Relaxed point defects in La2MgNbO6 (P21/c)

Each is one defect in a periodic cell, named by the atoms that it adds and removes. Nearby atoms may have rearranged, and its site needn't be the most stable one. Unless it was free, the lattice is the bulk crystal's, which may come from another functional.

One interstitial Pd atom (La16Mg8Nb8O48Pd, net moment 6 μB), relaxed in r2SCAN with the lattice free:
81
Lattice="-5.7836 5.6192 -8.0322 0.0155 -11.2681 -0.032 -5.7342 -5.604 8.0197" pbc="T T T"
O -5.217 -5.505 -6.102
La -5.758 -2.916 -6.132
O -5.316 0.02 -5.97
La -5.804 2.56 -6.04
O -7.362 -4.384 -4.612
O -7.004 -7.127 -4.459
O -6.982 -1.594 -4.393
O -7.358 1.225 -4.318
Nb -5.673 -5.585 -4.14
Mg -2.886 -8.435 -4.043
Mg -2.881 -2.836 -4.017
Nb -5.733 0.005 -4.013
O -4.114 -6.826 -3.763
O -4.602 -3.985 -3.651
O -4.049 -1.137 -3.638
O -4.5 1.598 -3.589
La -8.345 -5.604 -2.661
O -8.097 -8.337 -2.059
O -6.033 -5.8 -2.072
La -5.708 -8.253 -1.992
La -3.048 -5.39 -2.043
O -8.111 -3.078 -1.974
O -2.35 -2.9 -1.987
La -5.738 -2.508 -1.988
O -6.218 -0.019 -2.02
La -2.889 0.22 -2.021
O -2.441 -8.502 -1.921
La -8.641 0.276 -1.887
O -10.087 -9.762 -0.468
O -4.114 -6.887 -0.399
O -4.511 -3.963 -0.417
O -9.742 -1.276 -0.402
O -4.09 -1.197 -0.413
O -4.455 -9.662 -0.334
Pd -9.472 -5.567 -0.349
O -10.587 -7.382 -0.193
O -10.62 -3.716 -0.199
Nb -8.678 -8.221 -0.058
Nb -2.951 -8.413 0.043
Mg -0.36 -5.688 0.016
Mg -5.761 -5.624 0.029
Nb -8.622 -3.068 -0.032
Nb -2.872 -2.82 -0.013
Mg -11.441 0.002 -0.022
Mg -5.781 -0.004 0
O -7.009 -1.68 0.244
O -7.393 -10.017 0.327
O -1.642 -9.935 0.293
O -6.855 -7.363 0.368
O -1.244 -1.596 0.354
O -1.76 -4.398 0.519
O -1.573 -7.152 0.58
O -7.127 -4.262 0.705
La -8.567 -11.497 1.831
La -2.839 -11.502 1.825
O -9.109 -2.798 1.927
O -5.282 -11.264 1.987
La -5.901 -8.771 2.001
O -3.487 -8.395 1.954
O -9.085 -8.272 1.996
La -5.776 -2.933 2.028
O -3.36 -2.74 1.981
O -5.215 -5.571 2.101
La -8.447 -5.828 2.199
La -2.864 -5.779 2.195
O -7.02 -12.847 3.55
O -7.467 -10.129 3.622
O -6.915 -7.245 3.653
O -7.307 -4.399 3.845
Nb -5.809 -11.275 4.021
Mg -2.852 -8.445 3.972
Mg -2.861 -2.829 3.99
Nb -5.67 -5.647 4.062
O -4.224 -12.55 4.245
O -4.531 -9.727 4.38
O -4.007 -6.801 4.412
O -4.414 -4.09 4.455
La -5.729 -13.956 5.905
O -6.421 -11.364 6
La -5.652 -8.17 5.98
O -6.212 -5.664 6.033
